Relaxed surfaces of Cu2Te10SnBe7 (P-421m)

Miller indices refer to the conventional cell with roughly a = 5.8 Å, c = 29.1 Å. A slab's termination, or an adsorbate's site, needn't be the most stable one. Unless it was free, the lattice is the bulk crystal's, which may come from another functional.

A (001) slab (28 Be, 8 Cu, 4 Sn and 40 Te atoms), relaxed in r2SCAN:
80
Lattice="8.1847 0 0 0 8.1847 0 0 0 43.4556" pbc="T T F"
Te 7.733 1.091 8.405
Te 4.004 2.583 8.61
Te 4.114 6.321 8.568
Cu 5.161 0.384 8.744
Te 0.302 5.76 8.667
Cu 7.852 3.436 8.952
Sn 1.759 2.047 10.082
Sn 6.256 6.184 10.201
Cu 6.023 2.113 10.267
Cu 2.228 6.169 10.303
Te 6.139 0.16 12.029
Te 6.178 3.99 11.994
Te 2.064 4.202 11.979
Te 2.049 8.094 11.959
Be 0.027 0.023 13.366
Be 4.092 4.045 13.355
Be 0.048 4.12 13.365
Be 4.083 8.183 13.363
Te 4.088 6.12 14.735
Te 4.112 2.031 14.769
Te 0.027 2.064 14.76
Te 0.006 6.157 14.756
Be 6.162 2.045 16.147
Be 2.054 6.136 16.141
Be 6.142 6.139 16.136
Be 2.063 2.048 16.155
Te 2.059 4.095 17.536
Te 6.15 4.094 17.53
Te 2.061 8.182 17.534
Te 6.15 8.182 17.531
Be 4.106 0 18.922
Be 0.011 4.092 18.921
Be 4.106 4.094 18.922
Be 0.013 8.18 18.92
Te 0.011 2.044 20.308
Te 4.106 2.047 20.31
Te 0.013 6.137 20.311
Te 4.107 6.139 20.311
Be 2.058 2.046 21.696
Be 6.151 2.045 21.7
Be 2.06 6.138 21.697
Be 6.152 6.138 21.7
Te 2.058 0 23.085
Te 2.06 4.092 23.085
Te 6.153 4.091 23.087
Te 6.15 8.183 23.09
Be 4.101 0 24.476
Be 0.016 4.092 24.475
Be 4.106 4.092 24.474
Be 0.014 8.183 24.476
Te 0.016 2.045 25.861
Te 4.103 2.048 25.863
Te 0.016 6.136 25.866
Te 4.102 6.137 25.865
Be 6.153 2.049 27.242
Be 6.15 6.148 27.25
Be 2.058 2.041 27.256
Be 2.06 6.128 27.26
Te 6.17 0.013 28.637
Te 6.137 4.099 28.628
Te 2.078 8.177 28.641
Te 2.041 4.075 28.661
Be 0.042 0.035 30.032
Be 4.129 0.014 30.031
Be 4.104 4.069 30.033
Be 8.15 4.079 30.042
Te 4.014 2.035 31.437
Te 0.123 2.051 31.417
Te 4.265 6.125 31.367
Te 8.096 6.165 31.403
Cu 2.089 2.214 33.094
Cu 6.218 6.01 33.13
Sn 2.105 6.24 33.196
Sn 6.152 1.746 33.314
Cu 7.538 7.84 34.445
Te 1.679 0.287 34.729
Cu 4.487 5.15 34.651
Te 6.686 3.992 34.786
Te 2.241 4.099 34.83
Te 5.193 7.72 34.992

A (001) slab (28 Be, 8 Cu, 4 Sn and 40 Te atoms), relaxed in r2SCAN with the first 60 atoms held:
80
Lattice="5.7874 0 0 0 11.5749 0 0 0 43.311" pbc="T T F"
Te 1.314 1.58 11.698
Te 4.474 4.208 11.698
Te 1.314 7.367 11.698
Te 4.474 9.995 11.698
Sn 2.894 0 13.272
Sn 2.894 5.787 13.272
Cu 0 2.894 13.417
Cu 0 8.681 13.417
Te 4.42 1.527 15.087
Te 1.367 4.261 15.087
Te 4.42 7.314 15.087
Te 1.367 10.048 15.087
Be 0 0 16.457
Be 2.894 2.894 16.457
Be 0 5.787 16.457
Be 2.894 8.681 16.457
Te 1.445 1.449 17.851
Te 4.343 4.338 17.851
Te 1.445 7.236 17.851
Te 4.343 10.126 17.851
Be 2.894 0 19.241
Be 0 2.894 19.241
Be 2.894 5.787 19.241
Be 0 8.681 19.241
Te 4.34 1.447 20.629
Te 1.447 4.341 20.629
Te 4.34 7.234 20.629
Te 1.447 10.128 20.629
Be 0 0 22.017
Be 2.894 2.894 22.017
Be 0 5.787 22.017
Be 2.894 8.681 22.017
Te 1.447 1.447 23.406
Te 4.341 4.34 23.406
Te 1.447 7.234 23.406
Te 4.341 10.128 23.406
Be 2.894 0 24.793
Be 0 2.894 24.794
Be 2.894 5.787 24.793
Be 0 8.681 24.794
Te 4.34 1.447 26.182
Te 1.447 4.341 26.182
Te 4.34 7.234 26.182
Te 1.447 10.128 26.182
Be 0 0 27.57
Be 2.894 2.894 27.57
Be 0 5.787 27.57
Be 2.894 8.681 27.57
Te 1.447 1.447 28.959
Te 4.341 4.34 28.959
Te 1.447 7.234 28.959
Te 4.341 10.128 28.959
Be 2.894 0 30.347
Be 0 2.894 30.347
Be 2.894 5.787 30.347
Be 0 8.681 30.347
Te 4.338 1.445 31.737
Te 1.449 4.343 31.737
Te 4.338 7.232 31.737
Te 1.449 10.13 31.737
Sn 4.208 4.185 7.972
Sn 1.53 7.33 8.006
Te 3.992 0.968 8.606
Te 1.794 10.601 8.595
Te 1.346 4.197 8.671
Te 4.399 7.335 8.67
Cu 2.75 8.822 10.148
Cu 3.033 2.755 10.152
Cu 0.005 5.788 10.17
Cu 0.007 11.569 10.16
Be 0 0 33.162
Be 2.895 2.893 33.162
Be 0 5.787 33.162
Be 2.893 8.682 33.162
Te 1.302 1.592 34.535
Te 4.489 4.193 34.537
Te 1.299 7.382 34.537
Te 4.484 9.984 34.535
Cu 2.894 0.001 35.425
Cu 2.893 5.786 35.411

A (105) slab (42 Be, 12 Cu, 6 Sn and 60 Te atoms), relaxed in r2SCAN with the first 40 atoms held:
120
Lattice="5.7874 0 0 0 41.0923 0 0 0 25.1494" pbc="T T F"
Te 1.527 10.061 11.249
Be 0 4.111 11.349
Te 1.449 6.119 11.299
Be 0 8.126 11.255
Be 0 0.102 11.448
Te 1.447 2.107 11.398
Sn 0 12.425 11.443
Te 1.58 14.654 11.429
Cu 0 16.639 11.547
Te 1.314 18.811 11.477
Be 0 37.186 11.548
Te 1.447 39.19 11.498
Be 0 33.176 11.647
Te 1.447 35.181 11.597
Be 0 29.167 11.746
Te 1.447 31.172 11.696
Cu 0 20.957 11.754
Be 0 25.153 11.84
Te 1.445 27.163 11.793
Te 1.367 23.105 11.959
Te 4.261 8.136 13.19
Be 2.894 6.088 13.309
Be 2.894 2.074 13.403
Te 4.338 4.078 13.356
Cu 2.894 10.284 13.396
Te 4.341 0.069 13.453
Be 2.894 39.157 13.503
Cu 2.894 14.601 13.602
Be 2.894 35.147 13.602
Te 4.34 37.152 13.552
Te 4.208 12.429 13.673
Te 4.474 16.586 13.72
Sn 2.894 18.816 13.707
Be 2.894 31.139 13.701
Te 4.341 33.143 13.652
Be 2.894 27.13 13.801
Te 4.34 29.134 13.751
Te 4.42 21.179 13.9
Be 2.894 23.115 13.895
Te 4.343 25.122 13.851
Sn 5.432 16.525 6.852
Te 1.448 14.217 7.026
Te 1.495 10.146 7.146
Te 1.506 6.091 7.226
Te 1.6 18.605 7.206
Te 1.425 22.996 7.213
Te 1.509 2.062 7.314
Te 1.51 39.145 7.413
Te 1.516 35.155 7.512
Te 1.681 27.298 7.605
Te 1.537 31.193 7.608
Be 0.39 12.219 7.68
Be 0.398 8.125 7.795
Be 0.383 4.082 7.877
Cu 0.494 20.73 7.879
Be 0.379 0.067 7.976
Cu 0.495 25.146 8.058
Be 0.38 37.159 8.078
Be 0.44 29.187 8.245
Be 0.388 33.177 8.184
Te 4.2 12.279 9.088
Be 2.886 10.168 9.154
Cu 2.81 14.475 9.182
Be 2.877 6.104 9.263
Te 4.307 8.138 9.277
Be 2.869 2.081 9.365
Te 4.31 4.1 9.364
Cu 2.855 18.663 9.424
Te 4.308 0.082 9.464
Te 4.272 16.552 9.48
Sn 2.878 23.008 9.533
Be 2.869 39.164 9.465
Te 4.426 20.705 9.592
Be 2.872 35.162 9.565
Te 4.31 37.168 9.567
Be 2.851 27.212 9.709
Be 2.886 31.162 9.659
Te 4.316 33.17 9.671
Te 4.465 25.31 9.766
Te 4.358 29.177 9.759
Te 1.464 2.064 15.39
Be 5.744 4.029 15.441
Te 1.572 5.93 15.383
Be 5.78 0.078 15.49
Te 1.422 39.163 15.479
Sn 5.772 8.233 15.616
Te 1.532 10.536 15.557
Te 1.416 35.165 15.582
Be 5.766 37.171 15.585
Cu 5.749 12.578 15.726
Te 1.378 14.689 15.669
Te 1.415 31.158 15.685
Be 5.763 33.169 15.685
Te 1.416 27.141 15.785
Be 5.763 29.159 15.784
Te 1.413 23.103 15.873
Be 5.771 25.136 15.886
Cu 5.704 16.766 15.967
Be 5.779 21.073 15.995
Te 1.307 18.961 16.061
Be 3.334 2.054 16.904
Be 3.281 39.156 16.965
Cu 3.389 6.094 17.091
Be 3.274 35.174 17.071
Be 3.272 31.174 17.174
Cu 3.388 10.511 17.27
Be 3.277 27.159 17.272
Be 3.292 23.116 17.355
Te 4.431 0.048 17.541
Te 4.575 3.943 17.544
Be 3.284 19.022 17.469
Te 4.41 37.178 17.637
Te 4.404 33.188 17.737
Te 4.402 29.179 17.835
Te 4.319 8.245 17.937
Te 4.494 12.635 17.943
Te 4.4 25.149 17.923
Te 4.389 21.095 18.003
Te 4.341 17.023 18.123
Sn 2.539 14.716 18.298

A (110) slab (42 Be, 12 Cu, 6 Sn and 60 Te atoms), relaxed in r2SCAN with the first 40 atoms held:
120
Lattice="8.1847 0 0 0 29.1756 0 0 0 24.6989" pbc="T T F"
Sn 6.138 3.066 11.232
Cu 2.046 3.211 11.232
Te 0.113 4.88 11.232
Te 3.979 4.88 11.232
Be 2.046 9.035 11.232
Be 6.138 9.035 11.232
Te 0 10.423 11.232
Te 4.093 10.423 11.232
Be 2.046 14.588 11.232
Be 6.138 14.587 11.232
Te 0 15.976 11.232
Te 4.093 15.976 11.232
Be 2.046 20.141 11.232
Be 6.138 20.141 11.232
Te 4.095 21.531 11.232
Te 8.182 21.531 11.232
Cu 6.138 25.965 11.232
Sn 2.046 26.11 11.232
Te 4.28 27.683 11.232
Te 7.997 27.683 11.232
Te 2.046 1.492 13.09
Te 6.138 24.295 13.166
Cu 0 0 13.278
Cu 4.092 0 13.278
Be 0 6.251 13.278
Be 4.092 6.251 13.278
Te 2.046 7.645 13.275
Te 6.138 7.645 13.282
Be 0 11.811 13.278
Be 4.092 11.811 13.278
Te 2.046 13.2 13.278
Te 6.138 13.2 13.279
Be 0 17.364 13.278
Be 4.092 17.364 13.278
Te 2.046 18.753 13.278
Te 6.138 18.753 13.279
Be 0 22.925 13.278
Be 4.092 22.925 13.278
Te 2.046 24.295 13.391
Te 6.138 1.492 13.467
Sn 2.046 2.957 6.66
Sn 6.138 25.95 6.658
Te 0.056 27.847 6.903
Te 4.037 27.847 6.903
Te 4.129 4.979 7.055
Te 8.148 4.979 7.055
Te 0.001 10.475 7.093
Te 4.092 10.475 7.093
Te 0 16.058 7.082
Te 4.092 16.058 7.082
Te 0.001 21.642 7.095
Te 4.091 21.642 7.095
Cu 2.046 26.521 7.628
Cu 6.138 3.601 7.675
Be 2.046 9.382 7.706
Be 6.138 9.381 7.706
Be 2.046 14.97 7.692
Be 6.138 14.971 7.692
Be 2.046 20.554 7.705
Be 6.138 20.561 7.712
Te 6.138 1.43 8.944
Te 2.046 24.372 9.001
Be 4.095 6.18 9.116
Be 8.182 6.18 9.116
Cu 0.069 29.143 9.114
Cu 4.024 29.143 9.114
Te 2.046 1.59 9.225
Be 0 11.782 9.165
Be 4.092 11.782 9.165
Te 2.046 13.167 9.239
Te 6.138 13.167 9.238
Be 0 17.348 9.171
Be 4.093 17.348 9.171
Te 2.046 18.733 9.235
Te 6.138 18.732 9.235
Be 4.142 22.975 9.171
Be 8.135 22.975 9.171
Te 6.138 24.424 9.191
Te 2.046 7.583 9.26
Te 6.138 7.584 9.252
Te 4.256 4.778 15.274
Te 8.021 4.778 15.274
Be 6.138 9.007 15.339
Te 0.002 10.384 15.279
Te 4.09 10.384 15.279
Be 2.046 14.567 15.337
Be 6.138 14.567 15.337
Te 0 15.95 15.276
Te 4.092 15.95 15.276
Be 2.046 20.14 15.335
Be 6.138 20.149 15.334
Te 0.007 21.548 15.295
Te 4.086 21.548 15.295
Sn 2.046 3.029 15.423
Be 2.046 8.996 15.35
Sn 6.138 26.077 15.419
Te 0.209 27.664 15.413
Te 3.883 27.664 15.413
Cu 2.046 25.831 15.539
Cu 6.138 2.985 15.569
Be 0.011 6.582 16.816
Be 4.082 6.582 16.816
Be 0.001 12.19 16.822
Be 4.091 12.19 16.822
Be 0.001 17.762 16.813
Be 4.091 17.762 16.813
Be 0.079 23.323 16.902
Be 4.014 23.323 16.902
Cu 4.19 0.449 16.956
Cu 8.087 0.449 16.956
Te 2.046 7.669 17.429
Te 6.138 7.678 17.402
Te 2.046 13.277 17.432
Te 6.138 13.275 17.43
Te 2.046 18.848 17.426
Te 6.138 18.853 17.422
Te 6.138 24.315 17.641
Te 2.046 1.564 17.748
Te 2.046 24.349 17.687
Te 6.138 1.762 17.756

A (110) slab (42 Be, 12 Cu, 6 Sn and 60 Te atoms), relaxed in r2SCAN with the first 40 atoms held:
120
Lattice="8.1847 0 0 0 29.1756 0 0 0 24.6989" pbc="T T F"
Sn 6.138 3.066 11.232
Cu 2.046 3.211 11.232
Te 0.113 4.88 11.232
Te 3.979 4.88 11.232
Be 2.046 9.035 11.232
Be 6.138 9.035 11.232
Te 0 10.423 11.232
Te 4.093 10.423 11.232
Be 2.046 14.588 11.232
Be 6.138 14.587 11.232
Te 0 15.976 11.232
Te 4.093 15.976 11.232
Be 2.046 20.141 11.232
Be 6.138 20.141 11.232
Te 4.095 21.531 11.232
Te 8.182 21.531 11.232
Cu 6.138 25.965 11.232
Sn 2.046 26.11 11.232
Te 4.28 27.683 11.232
Te 7.997 27.683 11.232
Te 2.046 1.492 13.09
Te 6.138 24.295 13.166
Cu 0 0 13.278
Cu 4.092 0 13.278
Be 0 6.251 13.278
Be 4.092 6.251 13.278
Te 2.046 7.645 13.275
Te 6.138 7.645 13.282
Be 0 11.811 13.278
Be 4.092 11.811 13.278
Te 2.046 13.2 13.278
Te 6.138 13.2 13.279
Be 0 17.364 13.278
Be 4.092 17.364 13.278
Te 2.046 18.753 13.278
Te 6.138 18.753 13.279
Be 0 22.925 13.278
Be 4.092 22.925 13.278
Te 2.046 24.295 13.391
Te 6.138 1.492 13.467
Sn 6.138 25.874 6.607
Sn 2.046 2.969 6.702
Te 0.02 27.828 6.895
Te 4.073 27.828 6.895
Te 4.139 4.965 7.067
Te 8.138 4.965 7.067
Te 0.001 10.476 7.092
Te 4.092 10.476 7.092
Te 0 16.058 7.081
Te 4.092 16.058 7.081
Te 0.002 21.644 7.096
Te 4.091 21.644 7.096
Cu 2.046 26.556 7.631
Cu 6.138 3.583 7.688
Be 2.046 9.384 7.705
Be 6.138 9.383 7.705
Be 2.046 14.971 7.692
Be 6.138 14.971 7.692
Be 2.046 20.556 7.705
Be 6.138 20.565 7.713
Te 6.138 1.419 8.92
Te 2.046 24.384 8.997
Be 4.093 6.182 9.12
Be 8.184 6.182 9.12
Cu 0.077 29.127 9.089
Cu 4.015 29.127 9.089
Be 0 11.783 9.164
Be 4.092 11.783 9.164
Te 2.046 13.167 9.238
Te 6.138 13.168 9.237
Be -0.001 17.349 9.171
Be 4.093 17.349 9.171
Te 2.046 18.734 9.235
Te 6.138 18.734 9.234
Be 4.143 22.981 9.172
Be 8.134 22.981 9.172
Te 6.138 24.421 9.194
Te 2.046 1.578 9.253
Te 2.046 7.585 9.259
Te 6.138 7.585 9.251
Te 4.256 4.785 15.278
Te 8.021 4.785 15.278
Be 6.138 9.008 15.338
Te 0.002 10.385 15.279
Te 4.09 10.385 15.279
Be 2.046 14.567 15.338
Be 6.138 14.567 15.338
Te 0 15.95 15.277
Te 4.092 15.95 15.277
Be 2.046 20.139 15.335
Be 6.138 20.148 15.334
Te 0.007 21.548 15.295
Te 4.085 21.548 15.295
Sn 2.046 3.036 15.407
Be 2.046 8.998 15.35
Sn 6.138 26.066 15.422
Te 0.212 27.658 15.403
Te 3.881 27.658 15.403
Cu 2.046 25.824 15.54
Cu 6.138 2.992 15.562
Be 0.011 6.588 16.82
Be 4.081 6.588 16.82
Be 0.001 12.19 16.823
Be 4.091 12.19 16.823
Be 0.001 17.761 16.814
Be 4.091 17.761 16.814
Cu 4.197 0.444 16.944
Cu 8.08 0.444 16.944
Be 0.078 23.318 16.906
Be 4.015 23.318 16.906
Te 2.046 7.676 17.433
Te 6.138 7.682 17.405
Te 2.046 13.277 17.433
Te 6.138 13.275 17.431
Te 2.046 18.848 17.427
Te 6.138 18.853 17.422
Te 2.046 1.566 17.735
Te 2.046 24.347 17.689
Te 6.138 24.308 17.65
Te 6.138 1.773 17.752

A (111) slab (42 Be, 12 Cu, 6 Sn and 60 Te atoms), relaxed in r2SCAN with the first 40 atoms held:
120
Lattice="8.1847 0 0 4.0923 29.4612 0 0 0 26.0601" pbc="T T F"
Be 6.138 19.093 11.193
Be 10.231 19.093 11.193
Be 4.092 5.053 11.29
Be 8.185 5.053 11.29
Te 4.095 20.469 11.386
Te 8.182 20.469 11.386
Te 2.046 6.434 11.48
Te 6.138 6.433 11.486
Cu 6.138 24.861 12.002
Sn 10.231 25.004 12.022
Be 4.092 10.56 12.062
Be 8.185 10.56 12.062
Te 4.28 26.562 12.24
Te 7.997 26.562 12.24
Te 2.046 11.935 12.255
Te 6.138 11.935 12.255
Be 4.092 16.059 12.833
Be 8.185 16.059 12.833
Sn 2.046 1.615 12.874
Cu 6.138 1.758 12.894
Te 6.138 17.434 13.026
Te 10.231 17.434 13.026
Te 4.205 3.412 13.126
Te 8.072 3.412 13.126
Be 4.092 21.566 13.606
Be 8.185 21.566 13.606
Be 2.046 7.526 13.703
Be 6.138 7.526 13.703
Te 6.138 22.938 13.684
Te 4.092 8.901 13.895
Te 8.185 8.901 13.895
Te 10.231 22.907 13.908
Be 2.046 13.025 14.474
Be 6.138 13.026 14.474
Cu 4.092 27.756 14.474
Cu 8.185 27.756 14.474
Te 10.231 29.26 14.495
Te 4.092 14.4 14.667
Te 8.185 14.4 14.667
Te 6.138 29.208 14.867
Te 4.092 21.165 7.302
Te 8.185 21.165 7.302
Te 6.138 7.041 7.375
Te 2.046 7.054 7.392
Sn 6.138 25.452 7.387
Be 6.138 20.05 7.744
Be 10.231 20.042 7.735
Be 4.088 5.883 7.861
Be 8.189 5.883 7.861
Te 4.064 27.3 7.941
Te 8.213 27.3 7.941
Te 2.046 12.558 8.122
Te 6.138 12.56 8.12
Sn 6.138 1.963 8.251
Cu 10.231 25.939 8.496
Be 4.093 11.39 8.585
Be 8.184 11.39 8.585
Te 6.138 17.943 8.898
Te 10.231 17.943 8.9
Te 4.09 3.88 9.124
Te 8.187 3.88 9.124
Be 4.093 16.792 9.325
Be 8.184 16.792 9.325
Cu 2.046 2.488 9.404
Be 2.046 8.059 9.625
Be 6.138 8.05 9.614
Be 4.141 22.218 9.579
Be 8.136 22.218 9.579
Te 10.231 23.61 9.558
Te 6.138 23.633 9.759
Te 4.095 9.416 9.885
Te 8.182 9.416 9.885
Cu 4.007 28.259 10.307
Cu 8.27 28.259 10.307
Te 2.046 0.223 10.388
Be 2.046 13.507 10.383
Be 6.138 13.506 10.383
Te 4.093 14.891 10.649
Te 8.184 14.891 10.649
Te 6.138 0.419 10.66
Be 6.138 18.504 15.305
Be 10.231 18.493 15.305
Be 4.086 4.393 15.387
Be 8.191 4.393 15.387
Te 4.084 19.916 15.384
Te 8.193 19.916 15.384
Te 2.046 5.799 15.485
Te 6.138 5.797 15.473
Be 4.092 9.993 16.135
Be 8.185 9.993 16.135
Sn 6.138 24.34 16.2
Te 2.046 11.358 16.258
Te 6.138 11.357 16.257
Cu 10.231 24.115 16.258
Te 3.887 25.941 16.342
Te 8.39 25.941 16.342
Be 4.091 15.654 16.893
Be 8.186 15.654 16.893
Sn 6.138 1.17 16.956
Cu 2.046 1.12 17.061
Te 6.138 16.995 17.12
Te 10.231 16.989 17.121
Te 3.959 2.846 17.241
Te 8.318 2.846 17.241
Be 6.138 7.393 17.249
Be 4.007 21.414 17.239
Be 8.27 21.414 17.239
Be 2.046 7.398 17.251
Te 4.094 8.384 17.997
Te 8.183 8.384 17.997
Be 2.046 13.008 18.007
Be 6.138 13.005 18.006
Te 6.138 22.291 18.132
Te 10.231 22.346 18.158
Cu 4.051 27.651 18.16
Cu 8.226 27.651 18.16
Te 4.093 13.975 18.738
Te 8.184 13.975 18.738
Te 6.138 28.795 18.825
Te 10.231 28.827 19.074

A (111) slab (42 Be, 12 Cu, 6 Sn and 60 Te atoms), relaxed in r2SCAN with the first 40 atoms held:
120
Lattice="8.1847 0 0 4.0923 29.4612 0 0 0 26.0601" pbc="T T F"
Be 6.138 19.093 11.193
Be 10.231 19.093 11.193
Be 4.092 5.053 11.29
Be 8.185 5.053 11.29
Te 4.095 20.469 11.386
Te 8.182 20.469 11.386
Te 2.046 6.434 11.48
Te 6.138 6.433 11.486
Cu 6.138 24.861 12.002
Sn 10.231 25.004 12.022
Be 4.092 10.56 12.062
Be 8.185 10.56 12.062
Te 4.28 26.562 12.24
Te 7.997 26.562 12.24
Te 2.046 11.935 12.255
Te 6.138 11.935 12.255
Be 4.092 16.059 12.833
Be 8.185 16.059 12.833
Sn 2.046 1.615 12.874
Cu 6.138 1.758 12.894
Te 6.138 17.434 13.026
Te 10.231 17.434 13.026
Te 4.205 3.412 13.126
Te 8.072 3.412 13.126
Be 4.092 21.566 13.606
Be 8.185 21.566 13.606
Be 2.046 7.526 13.703
Be 6.138 7.526 13.703
Te 6.138 22.938 13.684
Te 4.092 8.901 13.895
Te 8.185 8.901 13.895
Te 10.231 22.907 13.908
Be 2.046 13.025 14.474
Be 6.138 13.026 14.474
Cu 4.092 27.756 14.474
Cu 8.185 27.756 14.474
Te 10.231 29.26 14.495
Te 4.092 14.4 14.667
Te 8.185 14.4 14.667
Te 6.138 29.208 14.867
Te 4.091 21.162 7.297
Te 8.186 21.162 7.297
Sn 6.138 25.377 7.323
Te 2.046 7.048 7.393
Te 6.138 7.034 7.378
Be 6.138 20.048 7.741
Be 10.231 20.038 7.728
Be 4.087 5.878 7.862
Be 8.19 5.878 7.862
Te 4.088 27.293 7.915
Te 8.189 27.293 7.915
Te 2.046 12.558 8.122
Te 6.138 12.56 8.12
Sn 6.138 1.943 8.264
Cu 10.231 25.972 8.506
Be 4.093 11.391 8.586
Be 8.184 11.391 8.586
Te 6.138 17.943 8.897
Te 10.231 17.943 8.899
Te 4.091 3.874 9.125
Te 8.186 3.874 9.125
Be 4.093 16.793 9.324
Be 8.184 16.793 9.324
Cu 2.046 2.485 9.395
Be 2.046 8.059 9.626
Be 6.138 8.051 9.615
Be 4.141 22.219 9.574
Be 8.136 22.219 9.574
Te 10.231 23.617 9.553
Te 6.138 23.628 9.758
Te 4.094 9.416 9.884
Te 8.183 9.416 9.884
Cu 3.999 28.244 10.272
Cu 8.278 28.244 10.272
Te 2.046 0.219 10.361
Be 2.046 13.508 10.383
Be 6.138 13.507 10.383
Te 4.093 14.891 10.649
Te 8.184 14.891 10.649
Te 6.138 0.414 10.68
Be 6.138 18.503 15.305
Be 10.231 18.493 15.305
Be 4.084 4.398 15.383
Be 8.193 4.398 15.383
Te 4.084 19.914 15.383
Te 8.193 19.914 15.383
Te 2.046 5.804 15.485
Te 6.138 5.798 15.472
Be 4.092 9.994 16.135
Be 8.185 9.994 16.135
Sn 6.138 24.328 16.199
Te 2.046 11.358 16.258
Te 6.138 11.358 16.256
Cu 10.231 24.104 16.262
Te 3.888 25.933 16.341
Te 8.389 25.933 16.341
Sn 6.138 1.178 16.94
Be 4.091 15.654 16.894
Be 8.186 15.654 16.894
Cu 2.046 1.145 17.066
Te 6.138 16.994 17.121
Te 10.231 16.988 17.122
Te 3.961 2.861 17.245
Te 8.316 2.861 17.245
Be 6.138 7.395 17.248
Be 4.008 21.407 17.242
Be 8.269 21.407 17.242
Be 2.046 7.401 17.252
Te 4.095 8.385 17.998
Te 8.182 8.385 17.998
Be 2.046 13.007 18.007
Be 6.138 13.005 18.007
Te 6.138 22.28 18.137
Cu 4.083 27.668 18.136
Cu 8.194 27.668 18.136
Te 10.231 22.338 18.163
Te 4.093 13.974 18.739
Te 8.184 13.974 18.739
Te 6.138 28.862 18.873
Te 10.231 28.824 19.056
